Relaxed structures: P63/mmc Ti(0001) on Fm-3m ZrO2(110)

10 cells of Ti(0001) on 4 of ZrO2(110), with [1-100] along [001]; the film is strained by +0.1% and −1.9% in the plane and +0.6% along its normal. The learned potential PET-MAD placed the film on the substrate, for up to three pairs of terminations. DFT then relaxed up to 6 Å on each side of the interface, with the rest of the substrate held and the rest of the film rigid, and the same atoms of each slab alone.

The strained slab of P63/mmc Ti(0001) alone (Ti50), relaxed in r2SCAN+rVV10:
50
Lattice="0 5.0807 0 -14.3704 0 0 0 0 22.4" pbc="T T F"
Ti -14.29 1.813 6.657
Ti -11.415 1.812 6.664
Ti -8.54 1.813 6.661
Ti -5.668 1.814 6.66
Ti -2.793 1.813 6.665
Ti -7.104 4.349 6.665
Ti -12.852 4.353 6.662
Ti -9.979 4.352 6.658
Ti -4.23 4.352 6.657
Ti -1.356 4.352 6.662
Ti -14.289 0.164 8.828
Ti -11.414 0.159 8.83
Ti -8.543 0.161 8.827
Ti -5.664 0.163 8.827
Ti -2.794 0.159 8.829
Ti -12.854 2.701 8.828
Ti -9.976 2.703 8.829
Ti -7.103 2.698 8.832
Ti -4.232 2.704 8.829
Ti -1.354 2.701 8.829
Ti -14.289 1.797 11.2
Ti -11.415 1.797 11.2
Ti -8.54 1.797 11.2
Ti -5.666 1.797 11.2
Ti -2.792 1.797 11.2
Ti -12.852 4.338 11.2
Ti -9.977 4.338 11.2
Ti -7.103 4.338 11.2
Ti -4.229 4.338 11.2
Ti -1.355 4.338 11.2
Ti -14.289 0.153 13.576
Ti -11.415 0.153 13.576
Ti -8.541 0.153 13.576
Ti -5.667 0.153 13.576
Ti -2.792 0.153 13.576
Ti -12.852 2.694 13.576
Ti -9.978 2.694 13.576
Ti -7.104 2.694 13.576
Ti -4.23 2.694 13.576
Ti -1.355 2.694 13.576
Ti -14.297 1.815 15.757
Ti -11.423 1.815 15.757
Ti -8.549 1.815 15.757
Ti -5.675 1.815 15.757
Ti -2.801 1.815 15.757
Ti -12.86 4.355 15.757
Ti -9.986 4.355 15.757
Ti -7.112 4.355 15.757
Ti -4.238 4.355 15.757
Ti -1.364 4.355 15.757
